Relaxed structures: Ti2CO2

Hydrostatic pressure was applied to Ti2CO2. The atoms and the lattice relaxed at each pressure.

Ti2CO2 (I-4m2), relaxed in PBE (VASP):
{"group": "I-4m2", "cell": {"a": 3.275, "c": 13.304}, "sites": [["C", "2b", 0, 0, 0.5], ["O", "4e", 0, 0, 0.1562], ["Ti", "4f", 0, 0.5, 0.0923]]}

Ti2CO2 (I-4m2), at 2 GPa, relaxed in PBE (VASP):
{"group": "I-4m2", "cell": {"a": 3.276, "c": 12.083}, "sites": [["C", "2b", 0, 0, 0.5], ["O", "4e", 0, 0, 0.1707], ["Ti", "4f", 0, 0.5, 0.101]]}

Ti2CO2 (I-4m2), at 4 GPa, relaxed in PBE (VASP):
{"group": "I-4m2", "cell": {"a": 3.274, "c": 11.594}, "sites": [["C", "2b", 0, 0, 0.5], ["O", "4e", 0, 0, 0.1771], ["Ti", "4f", 0, 0.5, 0.1047]]}

Ti2CO2 (I-4m2), at 8 GPa, relaxed in PBE (VASP):
{"group": "I-4m2", "cell": {"a": 3.261, "c": 11.113}, "sites": [["C", "2b", 0, 0, 0.5], ["O", "4e", 0, 0, 0.1842], ["Ti", "4f", 0, 0.5, 0.1083]]}
